Relaxed crystal structures

NiPdCu (I4mm), relaxed in r2SCAN:
{"group": "I4mm", "cell": {"a": 2.685, "c": 10.353}, "sites": [["Ni", "2a", 0, 0, 0], ["Cu", "2a", 0, 0, 0.3468], ["Pd", "2a", 0, 0, 0.6708]]}

NiPtCu (I4mm), relaxed in r2SCAN:
{"group": "I4mm", "cell": {"a": 2.7, "c": 10.342}, "sites": [["Ni", "2a", 0, 0, 0], ["Cu", "2a", 0, 0, 0.3459], ["Pt", "2a", 0, 0, 0.6689]]}

Ni3Pd2Cu3 (R-3m), relaxed in r2SCAN:
{"group": "R-3m", "cell": {"a": 5.134, "c": 12.66}, "sites": [["Pd", "3a", 0, 0, 0], ["Pd", "3b", 0, 0, 0.5], ["Ni", "9e", 0.5, 0, 0], ["Cu", "9d", 0.5, 0, 0.5]]}

Ni2PdCu2 (I4/mmm), relaxed in r2SCAN:
{"group": "I4/mmm", "cell": {"a": 2.613, "c": 17.339}, "sites": [["Pd", "2a", 0, 0, 0], ["Cu", "4e", 0, 0, 0.391], ["Ni", "4e", 0, 0, 0.2055]]}

YCo2Cu3 (Cmmm), relaxed in r2SCAN:
{"group": "Cmmm", "cell": {"a": 4.866, "b": 8.657, "c": 4.044}, "sites": [["Y", "2a", 0, 0, 0], ["Cu", "4i", 0, 0.3295, 0], ["Cu", "2c", 0.5, 0, 0.5], ["Co", "4f", 0.25, 0.25, 0.5]]}

Co2Cu3 (R-3m), relaxed in r2SCAN:
{"group": "R-3m", "cell": {"a": 2.499, "c": 30.934}, "sites": [["Cu", "3a", 0, 0, 0], ["Cu", "6c", 0, 0, 0.4007], ["Co", "6c", 0, 0, 0.198]]}

Ni3Pd2Cu3 (P4mm), relaxed in r2SCAN:
{"group": "P4mm", "cell": {"a": 3.638, "c": 7.306}, "sites": [["Pd", "1a", 0, 0, 0], ["Ni", "1b", 0.5, 0.5, 0.0112], ["Ni", "2c", 0.5, 0, 0.2439], ["Pd", "1a", 0, 0, 0.4956], ["Cu", "1b", 0.5, 0.5, 0.4942], ["Cu", "2c", 0.5, 0, 0.75]]}

Co3Pt2Cu3 (P4mm), relaxed in r2SCAN:
{"group": "P4mm", "cell": {"a": 3.682, "c": 7.33}, "sites": [["Pt", "1a", 0, 0, 0], ["Co", "1b", 0.5, 0.5, 0.0159], ["Co", "2c", 0.5, 0, 0.2447], ["Pt", "1a", 0, 0, 0.4947], ["Cu", "1b", 0.5, 0.5, 0.4982], ["Cu", "2c", 0.5, 0, 0.7488]]}

Co2PtCu2 (Cmmm), relaxed in r2SCAN:
{"group": "Cmmm", "cell": {"a": 3.653, "b": 18.317, "c": 3.611}, "sites": [["Cu", "2b", 0.5, 0, 0], ["Cu", "2d", 0, 0, 0.5], ["Pt", "4i", 0, 0.1032, 0], ["Cu", "4j", 0, 0.3976, 0.5], ["Co", "4i", 0, 0.2956, 0], ["Co", "4j", 0, 0.2065, 0.5]]}

Co2PtCu2 (P4/mmm), relaxed in r2SCAN:
{"group": "P4/mmm", "cell": {"a": 3.651, "c": 18.195}, "sites": [["Co", "1a", 0, 0, 0], ["Co", "1c", 0.5, 0.5, 0], ["Co", "4i", 0, 0.5, 0.0913], ["Pt", "2g", 0, 0, 0.1928], ["Co", "2h", 0.5, 0.5, 0.1884], ["Cu", "4i", 0, 0.5, 0.2955], ["Pt", "2g", 0, 0, 0.3976], ["Cu", "2h", 0.5, 0.5, 0.3978], ["Cu", "2e", 0, 0.5, 0.5]]}

Co2PtCu2 (Pmma), relaxed in r2SCAN:
{"group": "Pmma", "cell": {"a": 3.666, "b": 3.615, "c": 18.218}, "sites": [["Pt", "2e", 0.25, 0, 0.0562], ["Cu", "2f", 0.25, 0.5, 0.9461], ["Cu", "2e", 0.25, 0, 0.8421], ["Cu", "2f", 0.25, 0.5, 0.1575], ["Pt", "2e", 0.25, 0, 0.2611], ["Cu", "2f", 0.25, 0.5, 0.7394], ["Co", "2e", 0.25, 0, 0.6363], ["Co", "2f", 0.25, 0.5, 0.3635], ["Co", "2e", 0.25, 0, 0.455], ["Co", "2f", 0.25, 0.5, 0.5466]]}
